Relaxed surfaces of Hf4CuSi4 (C2/m)

Miller indices refer to the conventional cell with roughly a = 9.7 Å, b = 3.8 Å, c = 8.7 Å, beta = 109.9°. A slab's termination, or an adsorbate's site, needn't be the most stable one. Unless it was free, the lattice is the bulk crystal's, which may come from another functional.

A (11-2) slab (8 Cu, 32 Hf and 32 Si atoms), relaxed in r2SCAN:
72
Lattice="10.0526 0 0 -0.2139 10.376 0 0 0 26.2596" pbc="T T F"
Cu 9.953 0.074 7.695
Si 8.064 1.485 7.838
Si 7.962 6.653 7.956
Si 2.917 2.492 8.469
Si 2.826 7.692 8.484
Hf 5.458 1.335 8.592
Hf 5.359 6.522 8.605
Hf 7.452 3.982 8.798
Hf 7.376 9.167 8.801
Si 4.771 3.964 9.024
Si 4.678 9.157 9.036
Hf 0.337 2.508 9.141
Hf 0.24 7.754 9.125
Hf 2.468 0.001 9.399
Hf 2.392 5.199 9.418
Si 9.751 5.13 9.67
Si 9.624 10.293 9.929
Cu 7.961 1.309 10.296
Cu 7.887 6.477 10.353
Si 6.075 2.717 10.784
Si 5.978 7.907 10.785
Hf 3.383 2.614 11.258
Hf 3.289 7.796 11.267
Si 0.936 3.832 11.399
Si 0.843 8.978 11.431
Hf 5.501 0.06 11.513
Hf 5.392 5.247 11.511
Hf 8.348 3.858 11.883
Hf 8.231 9.038 11.914
Si 2.854 0.105 12.045
Si 2.743 5.302 12.059
Hf 0.288 6.473 12.144
Hf 0.403 1.313 12.163
Si 7.746 1.239 12.664
Si 7.633 6.425 12.677
Cu 5.896 2.605 13.128
Cu 5.775 7.791 13.131
Si 4.037 3.97 13.582
Si 3.925 9.156 13.596
Hf 1.329 3.922 14.115
Hf 1.215 9.083 14.097
Si 8.927 5.094 14.2
Si 8.816 10.29 14.214
Hf 3.439 1.358 14.345
Hf 3.322 6.537 14.377
Hf 6.278 5.148 14.748
Hf 6.17 10.335 14.747
Si 0.775 1.417 14.829
Si 0.682 6.564 14.861
Hf 8.382 2.6 14.993
Hf 8.287 7.781 15.002
Si 5.693 2.488 15.475
Si 5.595 7.678 15.476
Cu 3.783 3.918 15.907
Cu 3.71 9.086 15.963
Si 2.046 0.102 16.331
Si 1.919 5.265 16.59
Hf 9.278 5.197 16.841
Hf 9.416 0.018 16.861
Hf 1.378 2.642 17.134
Hf 1.281 7.887 17.119
Si 6.992 1.238 17.223
Si 6.899 6.431 17.236
Hf 4.294 1.228 17.458
Hf 4.218 6.413 17.462
Hf 6.312 3.874 17.655
Hf 6.212 9.061 17.668
Si 8.845 2.703 17.775
Si 8.753 7.903 17.791
Si 3.708 3.742 18.303
Si 3.607 8.91 18.422
Cu 1.717 10.321 18.564

A (11-2) slab (4 Cu, 16 Hf and 16 Si atoms), relaxed in r2SCAN with the first 16 atoms held:
36
Lattice="5.1891 0 0 0.2072 10.0505 0 0 0 25.7942" pbc="T T F"
Si 2.64 6.161 10.78
Hf 2.657 3.462 11.296
Si 1.405 1.034 11.404
Hf 5.251 5.508 11.55
Hf 1.508 8.429 11.895
Si 5.147 2.852 12.04
Hf 3.895 0.425 12.149
Si 4.119 7.775 12.664
Cu 2.707 5.941 13.13
Si 1.296 4.107 13.595
Hf 1.312 1.407 14.111
Si 0.268 9.03 14.219
Hf 3.907 3.453 14.365
Hf 0.164 6.374 14.709
Si 3.802 0.797 14.855
Hf 2.758 8.42 14.964
Cu 5.3 9.964 7.674
Si 3.882 8.088 7.834
Si 2.765 2.987 8.482
Hf 3.985 5.486 8.6
Hf 1.367 7.566 8.788
Hf 2.665 0.401 9.117
Si 1.334 4.869 9.062
Hf 0.056 2.476 9.384
Si 0.29 9.844 9.898
Cu 4.053 8.01 10.289
Si 2.805 5.734 15.46
Cu 1.337 3.857 15.917
Si 5.133 2.009 16.556
Hf 5.358 9.366 16.836
Hf 2.525 1.428 17.127
Si 4.081 7.008 17.208
Hf 4.039 4.332 17.443
Hf 1.433 6.37 17.642
Si 2.659 8.887 17.757
Si 1.524 3.768 18.322

A (001) slab (4 Cu, 16 Hf and 16 Si atoms), relaxed in r2SCAN:
36
Lattice="5.1891 0 0 -2.5002 6.9701 0 0 0 31.2357" pbc="T T F"
Cu 5.072 0.031 7.909
Si 1.459 1.512 8.644
Si 2.762 4.846 8.606
Hf 4.026 2.415 8.884
Hf 0.167 5.981 8.861
Hf 1.396 3.469 10.556
Si -1.099 4.438 10.611
Hf -2.46 6.948 10.631
Si 2.72 0.945 10.653
Si 1.299 1.509 12.493
Hf 3.995 2.466 12.513
Si 2.649 4.976 12.482
Hf 0.156 5.942 12.522
Hf 1.41 3.462 14.345
Hf -2.437 6.944 14.341
Si 2.641 0.981 14.413
Si -1.2 4.468 14.409
Cu 4.048 2.442 15.617
Cu 0.211 5.924 15.619
Si 4.118 0.415 16.823
Si 0.27 3.898 16.827
Hf 1.507 1.423 16.895
Hf 2.849 4.904 16.89
Hf 4.103 2.424 18.714
Hf 0.264 5.901 18.722
Si -2.229 6.858 18.743
Si 1.61 3.391 18.753
Si 4.039 0.451 20.582
Hf 1.53 1.419 20.605
Si 0.168 3.929 20.625
Hf 2.863 4.898 20.68
Hf 4.092 2.385 22.375
Hf 0.233 5.951 22.352
Si 1.498 3.52 22.629
Si -2.39 6.854 22.592
Cu 1.687 1.365 23.327

A (112) slab (5 Cu, 20 Hf and 20 Si atoms), relaxed in r2SCAN:
45
Lattice="5.1891 0 0 0.0185 11.4076 0 0 0 26.1095" pbc="T T F"
Si 3.858 0.215 7.43
Si 0.04 6.56 7.539
Hf 5.131 9.198 7.928
Hf 1.239 4.181 8.088
Cu 4.001 2.411 8.175
Hf 1.195 0.825 8.312
Si 2.487 9.854 8.304
Si 3.864 4.77 8.476
Hf 2.514 7.142 8.478
Si 2.457 2.617 9.959
Si 3.859 8.924 10.214
Hf 3.797 0.223 10.26
Hf 5.132 6.505 10.362
Cu 2.532 4.894 10.565
Hf 5.043 3.295 10.746
Hf 1.195 9.576 10.877
Si 1.093 0.895 10.979
Si 2.549 7.176 11.182
Si 1.105 5.062 12.462
Hf 2.455 2.683 12.735
Si 2.552 11.364 12.655
Hf 3.799 8.97 12.891
Cu 1.156 7.345 13.055
Hf 3.702 5.721 13.219
Hf 5.027 0.601 13.375
Si 4.948 3.327 13.455
Si 1.207 9.629 13.647
Si 4.951 7.515 14.927
Si 1.2 2.388 15.131
Hf 1.117 5.115 15.233
Hf 2.458 11.396 15.364
Cu 4.968 9.797 15.545
Hf 2.368 8.185 15.748
Hf 3.685 3.06 15.85
Si 3.642 5.767 15.896
Si 5.025 0.666 16.15
Hf 4.986 7.549 17.631
Si 3.636 9.921 17.633
Hf 1.098 2.459 17.797
Si 5.013 4.837 17.805
Cu 3.481 0.872 17.934
Hf 1.073 10.51 18.021
Hf 2.37 5.493 18.182
Si 2.272 8.131 18.57
Si 3.624 3.068 18.68

A (20-1) slab (3 Cu, 12 Hf and 12 Si atoms), relaxed in r2SCAN:
27
Lattice="3.7354 0 0 1.8677 8.3463 0 0 0 28.0458" pbc="T T F"
Si 3.735 5.841 7.432
Hf 1.868 7.653 7.777
Si 3.735 2.026 8.139
Hf 1.868 4.173 8.505
Cu 1.868 1.18 9.38
Hf 3.735 6.471 10.109
Si 3.735 0.162 10.359
Hf 3.735 2.854 10.922
Si 1.868 4.782 11.104
Si 1.868 6.941 12.22
Hf 1.868 0.552 12.376
Si 1.868 3.244 12.955
Hf 3.735 5.238 13.243
Cu 3.735 2.25 14.023
Hf 1.868 7.608 14.803
Si 1.868 1.256 15.091
Hf 1.868 3.948 15.67
Si 3.735 5.906 15.825
Si 3.735 8.065 16.942
Hf 3.735 1.646 17.124
Si 3.735 4.338 17.686
Hf 1.868 6.376 17.937
Cu 1.868 3.32 18.665
Hf 1.868 0.326 19.54
Si 3.735 2.474 19.907
Hf 3.735 5.193 20.269
Si 1.868 7.006 20.614
